Relaxed surfaces of Sr2TiMoO6 (Fm-3m)

Miller indices refer to the conventional cell with roughly a = 7.9 Å. A slab's termination, or an adsorbate's site, needn't be the most stable one. Unless it was free, the lattice is the bulk crystal's, which may come from another functional.

A (100) slab (6 Mo, 36 O, 12 Sr and 6 Ti atoms), relaxed in r2SCAN with the first 20 atoms held:
60
Lattice="5.581 0 0 0 11.1606 0 0 0 25.2787" pbc="T T F"
Mo 0 0.001 11.647
O 1.405 1.404 11.647
O 4.176 1.404 11.647
Ti 2.79 2.791 11.647
O 1.405 4.177 11.646
O 4.176 4.177 11.646
Mo 0 5.581 11.647
O 1.405 6.985 11.647
O 4.176 6.985 11.647
Ti 2.79 8.371 11.647
O 1.405 9.757 11.646
O 4.176 9.757 11.646
O 0 0.002 13.633
Sr 2.79 0.001 13.619
Sr 0 2.791 13.62
O 2.79 2.79 13.607
O 0 5.582 13.633
Sr 2.79 5.582 13.619
Sr 0 8.371 13.62
O 2.79 8.371 13.607
O 1.383 1.382 7.736
O 4.198 1.382 7.736
O 1.383 4.196 7.733
O 4.198 4.196 7.733
O 1.383 6.962 7.736
O 4.198 6.962 7.736
O 1.383 9.776 7.733
O 4.198 9.776 7.733
Ti 0 0 7.812
Mo 2.79 2.789 7.75
Ti 0 5.58 7.812
Mo 2.79 8.369 7.75
Sr 0 2.79 9.555
Sr 2.79 5.579 9.556
Sr 0 8.371 9.555
Sr 2.79 11.159 9.556
O 2.79 2.791 9.675
O 0 5.579 9.667
O 2.79 8.372 9.675
O 0 11.159 9.667
O 1.378 1.375 15.606
O 4.203 1.375 15.606
Mo 2.79 2.786 15.612
O 1.377 4.204 15.604
O 4.204 4.204 15.604
O 1.378 6.955 15.606
O 4.203 6.955 15.606
Mo 2.79 8.367 15.612
O 1.377 9.784 15.604
O 4.204 9.784 15.604
Ti 0 0.001 15.668
Ti 0 5.581 15.668
Sr 0 2.798 17.353
Sr 2.79 5.571 17.353
Sr 0 8.378 17.353
Sr 2.79 11.152 17.353
O 2.79 2.805 17.597
O 0 5.574 17.58
O 2.79 8.385 17.597
O 0 11.155 17.58

A (210) slab (12 Mo, 72 O, 24 Sr and 12 Ti atoms), relaxed in r2SCAN with the first 40 atoms held:
120
Lattice="9.6649 0 0 3.2227 14.4099 0 0 0 25.1247" pbc="T T F"
O 1.601 0.715 11.23
Sr 6.444 0.72 11.236
Sr 4.832 4.323 11.236
O 9.675 4.328 11.242
Sr 3.223 7.925 11.236
O 8.045 7.92 11.23
O 6.454 11.533 11.242
Sr 11.276 11.528 11.236
Mo 3.222 1.441 12.118
O 7.245 3.24 12.13
O 2.412 3.254 12.118
Ti 1.611 5.043 12.118
O 5.643 6.847 12.107
O 10.476 6.833 12.119
Mo 9.666 8.646 12.118
O 4.023 10.444 12.13
O 8.856 10.459 12.118
Ti 8.055 12.248 12.118
O 7.254 14.037 12.119
O 12.087 14.052 12.107
O 4.843 2.167 13.007
Sr 9.665 2.162 13.001
O 3.212 5.759 12.994
Sr 8.055 5.764 13.001
Sr 6.444 9.366 13.001
O 11.287 9.371 13.007
Sr 4.834 12.969 13.001
O 9.656 12.964 12.994
O 2.412 1.078 13.895
O 7.245 1.093 13.883
Ti 6.444 2.882 13.883
O 5.643 4.671 13.883
O 10.476 4.686 13.871
Mo 4.833 6.484 13.883
O 4.023 8.298 13.883
O 8.856 8.283 13.895
Ti 3.223 10.087 13.883
O 7.254 11.891 13.871
O 12.087 11.876 13.883
Mo 11.277 13.689 13.883
O 4.511 6.339 7.327
O 10.955 13.544 7.327
O 1.637 5.044 7.588
O 8.081 12.249 7.587
Sr 8.105 1.441 7.88
Sr 6.477 5.07 7.885
Sr 4.884 8.646 7.88
Sr 3.256 12.275 7.885
O 3.204 1.436 8.014
O 9.647 8.641 8.014
Mo 3.065 5.694 8.327
Mo 9.509 12.899 8.327
O 8.859 3.97 8.543
O 5.639 11.175 8.543
O 0.485 0.214 8.611
O 5.768 0.407 8.571
O 4.166 4.03 8.579
O 6.929 7.419 8.611
O 2.547 7.612 8.571
O 10.61 11.235 8.58
Ti 4.692 2.098 8.703
Ti 11.136 9.303 8.703
O 6.491 2.889 9.127
O 3.27 10.094 9.127
Sr 1.554 2.884 9.299
Sr 9.632 6.44 9.289
Sr 7.998 10.089 9.299
Sr 6.411 13.645 9.289
O 8.754 1.691 10.312
Mo 8.036 3.585 10.287
O 7.073 5.388 10.308
O 2.65 5.506 10.264
O 5.533 8.896 10.312
Mo 4.815 10.79 10.287
O 3.852 12.593 10.308
O 9.093 12.711 10.263
Ti 0.139 0.056 10.436
O 4.244 1.893 10.435
Ti 6.582 7.26 10.436
O 10.688 9.098 10.435
O 0.029 0.016 14.643
O 8.084 3.616 14.637
O 6.473 7.221 14.643
O 4.863 10.821 14.637
Sr 3.076 3.484 14.732
Sr 11.087 7.169 14.714
Sr 9.52 10.689 14.732
Sr 7.866 14.374 14.714
O 0.77 2.511 15.549
O 8.824 6.105 15.542
O 7.214 9.715 15.549
O 5.603 13.31 15.542
Mo 9.578 4.284 15.733
Mo 6.356 11.489 15.733
Ti 1.555 0.698 15.828
O 4.115 6.169 15.764
Ti 7.999 7.903 15.828
O 10.559 13.374 15.764
O 5.884 2.623 15.866
O 2.662 9.828 15.866
O 1.66 5.071 16.402
O 8.104 12.276 16.402
Sr 8.142 1.418 16.45
O 3.245 1.465 16.493
Sr 6.482 5.115 16.454
Sr 4.921 8.622 16.45
O 9.689 8.67 16.493
Sr 3.261 12.32 16.453
O 0.532 0.234 17.192
O 8.667 3.874 17.199
Ti 3.121 5.712 17.211
O 6.976 7.439 17.192
O 5.446 11.079 17.199
Ti 9.565 12.917 17.211
Mo 4.797 2.112 17.39
Mo 11.241 9.317 17.39
O 5.92 0.327 17.631
O 4.155 4.179 17.599
O 2.699 7.532 17.631
O 10.599 11.384 17.599

A (331) slab (6 Mo, 36 O, 12 Sr and 6 Ti atoms, net moment 1.1 μB), relaxed in r2SCAN with the first 24 atoms held:
60
Lattice="5.581 0 0 2.7905 12.1622 0 0 0 26.2633" pbc="T T F"
O 2.79 2.572 11.309
Sr 5.581 2.56 11.312
O 4.195 8.643 11.321
O 6.967 8.643 11.321
Mo 2.79 0.64 11.765
O 1.405 4.799 12.209
O 4.176 4.799 12.209
Sr 2.79 10.882 12.218
O 5.581 10.869 12.222
Ti 5.581 8.961 12.67
O 1.386 0.961 13.132
O 4.195 0.961 13.132
Sr 2.79 7.04 13.123
O 5.581 7.053 13.119
Mo 5.581 5.12 13.576
Sr 2.79 3.2 14.029
O 5.581 3.187 14.032
O 4.195 9.279 14.02
O 6.967 9.279 14.02
Ti 5.581 1.279 14.481
O 1.405 5.441 14.942
O 4.176 5.441 14.942
O 2.79 11.533 14.93
Sr 5.581 11.521 14.933
O 0.408 1.681 7.926
O 6.715 11.901 8.052
Mo 5.531 3.397 8.432
Sr 2.777 1.763 8.724
O 4.203 8.026 8.761
O 6.961 8.059 8.763
Ti 8.157 12.065 9.051
O 4.105 4.181 9.281
O 1.332 4.058 9.483
Sr 5.566 10.08 9.467
O 2.851 10.279 9.52
Mo 2.794 8.22 9.804
O 1.521 0.334 10.185
Sr 5.582 6.5 10.333
O 4.399 0.452 10.507
O 2.769 6.417 10.455
Ti 2.764 4.494 10.922
Mo 2.729 9.577 15.38
O 1.558 1.417 15.734
Sr 5.523 7.523 15.808
O 2.774 7.704 15.805
O 4.277 1.578 15.948
Ti 2.776 5.788 16.455
O 6.704 9.84 16.671
O 2.813 3.834 16.753
Sr 5.547 4.198 16.949
O 3.869 9.923 17.24
Mo 2.601 2.006 17.274
Sr 5.522 0.171 17.488
O 6.938 6.207 17.526
O 4.102 6.272 17.576
O 2.885 0.014 17.878
Ti 5.545 10.318 17.981
O 1.13 2.23 18.32
Sr 2.522 8.064 18.493
O 6.123 9.401 19.335

A (111) slab (4 Mo, 24 O, 8 Sr and 4 Ti atoms, net moment 3.8 μB), relaxed in r2SCAN with the first 20 atoms held:
40
Lattice="5.581 0 0 -2.7905 4.8333 0 0 0 32.4918" pbc="T T F"
Ti 0 3.222 12.256
Sr 0 0 13.395
O -1.386 2.422 13.388
O 1.386 2.422 13.388
O 0 4.822 13.388
Mo 2.79 1.611 14.534
O 1.386 0.8 15.68
O 4.195 0.8 15.68
Sr 0 3.222 15.673
O 2.79 3.233 15.68
Ti 0 0 16.812
O 0 1.6 17.944
O -1.405 4.033 17.944
O 1.405 4.033 17.944
Sr 2.79 1.611 17.951
Mo 0 3.222 19.09
Sr 0 0 20.229
O 2.79 0.011 20.236
O 1.405 2.411 20.236
O 4.176 2.411 20.236
Ti 2.79 1.611 7.883
O 1.385 0.799 8.621
O 4.196 0.799 8.621
O 2.79 3.234 8.621
Sr 0 3.222 9.052
Mo 0 0 9.898
O 0 1.643 11.094
O -1.367 4.012 11.094
O 1.367 4.012 11.094
Sr 2.79 1.611 11.256
Ti 2.79 1.611 21.355
O 1.398 0.807 22.488
O 4.183 0.807 22.488
O 2.79 3.219 22.488
Sr 0 3.222 22.56
Mo 0 0 23.83
Sr 2.79 1.611 24.598
O 0 1.583 24.657
O -1.42 4.042 24.657
O 1.42 4.042 24.657
